Relaxed structures from a DFT study of gaseous RhCl2; name: rhodium dichloride

They can include metastable forms and fragments. An ion may have rearranged or come apart. Learned potentials proposed many of the starting structures.

The cation of RhCl2 (2 Cl and 1 Rh atoms, charge +1, quintet), relaxed in ωB97X-D3(BJ):
3
pbc="F F F"
Rh 0.074 0.401 -0.032
Cl -1.784 0.204 1.027
Cl 1.71 -0.605 -0.994

The anion of RhCl2 (2 Cl and 1 Rh atoms, charge -1, triplet), relaxed in ωB97X-D3(BJ):
3
pbc="F F F"
Rh -0.006 0 -0.009
Cl -1.942 0.456 1.171
Cl 1.948 -0.456 -1.162
